Relaxed crystal structures

Ho4MgS7 (Cm), relaxed in HSE06:
{"group": "Cm", "cell": {"a": 12.51, "b": 3.773, "c": 11.402, "beta": 105.08}, "sites": [["Ho", "2a", 0, 0, 0], ["Ho", "2a", 0.1156, 0, 0.4371], ["Ho", "2a", 0.3064, 0, 0.2023], ["Ho", "2a", 0.6935, 0, 0.7989], ["Mg", "2a", 0.8882, 0, 0.5842], ["S", "2a", 0.0378, 0, 0.7831], ["S", "2a", 0.269, 0, 0.652], ["S", "2a", 0.3393, 0, 0.954], ["S", "2a", 0.5011, 0, 0.5123], ["S", "2a", 0.6602, 0, 0.0567], ["S", "2a", 0.7455, 0, 0.3648], ["S", "2a", 0.9623, 0, 0.2205]]}

MgO2 (Pa-3), relaxed in HSE06:
{"group": "Pa-3", "cell": {"a": 4.833}, "sites": [["Mg", "4a", 0, 0, 0], ["O", "8c", 0.4128, 0.4128, 0.4128]]}

Sr2MgSi2O7 (P-421m), relaxed in HSE06:
{"group": "P-42_1m", "cell": {"a": 8.019, "c": 5.177}, "sites": [["Sr", "4e", 0.3339, 0.1661, 0.5081], ["Mg", "2a", 0, 0, 0], ["Si", "4e", 0.1386, 0.3614, 0.9436], ["O", "2c", 0.5, 0, 0.1636], ["O", "4e", 0.14, 0.36, 0.2531], ["O", "8f", 0.0797, 0.1901, 0.8027]]}

Ba2MgSi2O7 (C2/c), relaxed in HSE06:
{"group": "C2/c", "cell": {"a": 8.432, "b": 10.754, "c": 8.469, "beta": 110.67}, "sites": [["Ba", "8f", 0.227, 0.0421, 0.9751], ["Mg", "4e", 0, 0.258, 0.25], ["Si", "8f", 0.1139, 0.283, 0.6366], ["O", "4e", 0, 0.3341, 0.75], ["O", "8f", 0.1098, 0.1336, 0.6321], ["O", "8f", 0.0287, 0.3515, 0.4553], ["O", "8f", 0.3007, 0.3429, 0.7314]]}

BaMg2Si2O7 (C2/c), relaxed in HSE06:
{"group": "C2/c", "cell": {"a": 7.323, "b": 12.772, "c": 13.691, "beta": 89.86}, "sites": [["Ba", "8f", 0.7056, 0.0153, 0.3791], ["Mg", "4e", 0, 0.2697, 0.25], ["Mg", "4e", 0, 0.7281, 0.25], ["Mg", "8f", 0.0373, 0.265, 0.4922], ["Si", "8f", 0.1783, 0.1061, 0.3792], ["Si", "8f", 0.2152, 0.8747, 0.3672], ["O", "8f", 0.0958, -0.0147, 0.3792], ["O", "8f", -0.0011, 0.1807, 0.3662], ["O", "8f", 0.252, 0.14, 0.4861], ["O", "8f", 0.3276, 0.1175, 0.2942], ["O", "8f", 0.0727, 0.7788, 0.384], ["O", "8f", 0.3792, 0.8826, 0.4455], ["O", "8f", 0.2857, 0.8613, 0.2555]]}

SrMg2Si2O7 (Cmcm), relaxed in HSE06:
{"group": "Cmcm", "cell": {"a": 12.893, "b": 7.756, "c": 6.461}, "sites": [["Sr", "4c", 0, 0.2338, 0.25], ["Mg", "8e", 0.281, 0, 0], ["Si", "8g", 0.1162, 0.8051, 0.25], ["O", "4c", 0, 0.9028, 0.25], ["O", "8g", 0.1983, 0.965, 0.25], ["O", "16h", 0.1256, 0.3052, 0.5399]]}

Sr2MgSi2O7 (P-1), relaxed in r2SCAN:
{"group": "P-1", "cell": {"a": 9.264, "b": 5.502, "c": 6.752, "alpha": 85.59, "beta": 116.06, "gamma": 89.75}, "sites": [["Sr", "2i", -0.0142, 0.2088, 0.2131], ["Sr", "2i", 0.5038, 0.7286, 0.313], ["Mg", "2i", 0.2787, 0.2622, 0.0529], ["Si", "2i", 0.6663, 0.1979, 0.2366], ["Si", "2i", 0.1532, 0.7059, 0.2953], ["O", "2i", 0.8412, 0.2108, 0.4701], ["O", "2i", 0.5195, 0.2239, 0.3041], ["O", "2i", 0.2538, 0.4521, 0.3306], ["O", "2i", 0.215, 0.9327, 0.1887], ["O", "2i", 0.0348, 0.324, 0.8655], ["O", "2i", 0.3229, 0.5915, 0.9337], ["O", "2i", 0.3205, 0.0682, 0.8393]]}

Ca2MgSi2O7 (P-1), relaxed in r2SCAN:
{"group": "P-1", "cell": {"a": 8.965, "b": 5.444, "c": 6.544, "alpha": 84.13, "beta": 116.08, "gamma": 90.21}, "sites": [["Ca", "2i", 0.9916, 0.2194, 0.2021], ["Ca", "2i", 0.4965, 0.7409, 0.3288], ["Mg", "2i", 0.2842, 0.2778, 0.0522], ["Si", "2i", 0.6664, 0.1732, 0.2303], ["Si", "2i", 0.1491, 0.7051, 0.307], ["O", "2i", 0.8521, 0.2048, 0.4587], ["O", "2i", 0.5221, 0.2045, 0.3136], ["O", "2i", 0.264, 0.4577, 0.3523], ["O", "2i", 0.1998, 0.9438, 0.1841], ["O", "2i", 0.0389, 0.3529, 0.8621], ["O", "2i", 0.3296, 0.6277, 0.9645], ["O", "2i", 0.3269, 0.1062, 0.8253]]}

Ca2MgSi2O7 (P21/c), relaxed in HSE06:
{"group": "P2_1/n", "cell": {"a": 9.244, "b": 7.787, "c": 9.274, "beta": 115.3}, "sites": [["Ca", "4e", 0.196, 0.5331, 0.2651], ["Ca", "4e", 0.4714, 0.7849, 0.0358], ["Mg", "4e", 0.1161, 0.1103, 0.8355], ["Si", "4e", 0.0809, 0.7731, 0.9701], ["Si", "4e", 0.2126, 0.4675, 0.865], ["O", "4e", 0.1601, 0.5761, 0.9919], ["O", "4e", 0.2146, 0.9112, 0.9732], ["O", "4e", 0.0677, 0.8045, 0.1369], ["O", "4e", 0.36, 0.5703, 0.8564], ["O", "4e", 0.2763, 0.2822, 0.9433], ["O", "4e", 0.9209, 0.779, 0.8062], ["O", "4e", 0.0544, 0.4603, 0.6953]]}

Ca2MgSi2O7 (C2/c), relaxed in r2SCAN:
{"group": "C2/c", "cell": {"a": 9.66, "b": 5.115, "c": 14.345, "beta": 126.75}, "sites": [["Ca", "8f", 0.2607, 0.4721, 0.1505], ["Mg", "4a", 0, 0, 0], ["Si", "8f", 0.4308, 0.9663, 0.1289], ["O", "4e", 0, 0.6463, 0.25], ["O", "8f", 0.2418, 0.8789, 0.0855], ["O", "8f", 0.0633, 0.222, 0.1653], ["O", "8f", 0.9401, 0.667, 0.0472]]}

Ca2MgSi2O7 (C2/c), relaxed in HSE06:
{"group": "C2/c", "cell": {"a": 7.827, "b": 10.002, "c": 8.592, "beta": 110.92}, "sites": [["Ca", "8f", 0.2209, 0.027, 0.992], ["Mg", "4e", 0, 0.264, 0.25], ["Si", "8f", 0.0876, 0.2883, 0.6151], ["O", "4e", 0, 0.3491, 0.75], ["O", "8f", 0.0717, 0.1279, 0.6046], ["O", "8f", -0.0275, 0.3599, 0.4384], ["O", "8f", 0.2909, 0.351, 0.6809]]}

Ca2MgSi2O7 (P-1), relaxed in HSE06:
{"group": "P-1", "cell": {"a": 8.96, "b": 5.486, "c": 6.567, "alpha": 83.96, "beta": 116.36, "gamma": 90.31}, "sites": [["Ca", "2i", 0.9931, 0.222, 0.2008], ["Ca", "2i", 0.4958, 0.744, 0.3299], ["Mg", "2i", 0.2849, 0.28, 0.0465], ["Si", "2i", 0.6665, 0.1719, 0.2302], ["Si", "2i", 0.1491, 0.7062, 0.308], ["O", "2i", 0.852, 0.2051, 0.4586], ["O", "2i", 0.521, 0.2012, 0.3105], ["O", "2i", 0.2658, 0.4627, 0.355], ["O", "2i", 0.1979, 0.9441, 0.1843], ["O", "2i", 0.0387, 0.3552, 0.8614], ["O", "2i", 0.33, 0.6305, 0.9648], ["O", "2i", 0.3259, 0.1055, 0.8231]]}

Sr2MgSi2O7 (P21/c), relaxed in HSE06:
{"group": "P2_1/n", "cell": {"a": 9.456, "b": 7.987, "c": 9.543, "beta": 114.05}, "sites": [["Sr", "4e", 0.1961, 0.5278, 0.2569], ["Sr", "4e", 0.4723, 0.7686, 0.0421], ["Mg", "4e", 0.1188, 0.118, 0.8443], ["Si", "4e", 0.0825, 0.7795, 0.9648], ["Si", "4e", 0.2117, 0.4707, 0.8575], ["O", "4e", 0.1699, 0.5928, 0.9805], ["O", "4e", 0.2089, 0.92, 0.971], ["O", "4e", 0.0627, 0.8009, 0.1253], ["O", "4e", 0.3605, 0.5558, 0.8423], ["O", "4e", 0.2666, 0.2929, 0.9429], ["O", "4e", 0.9282, 0.7801, 0.8081], ["O", "4e", 0.0581, 0.4597, 0.6988]]}
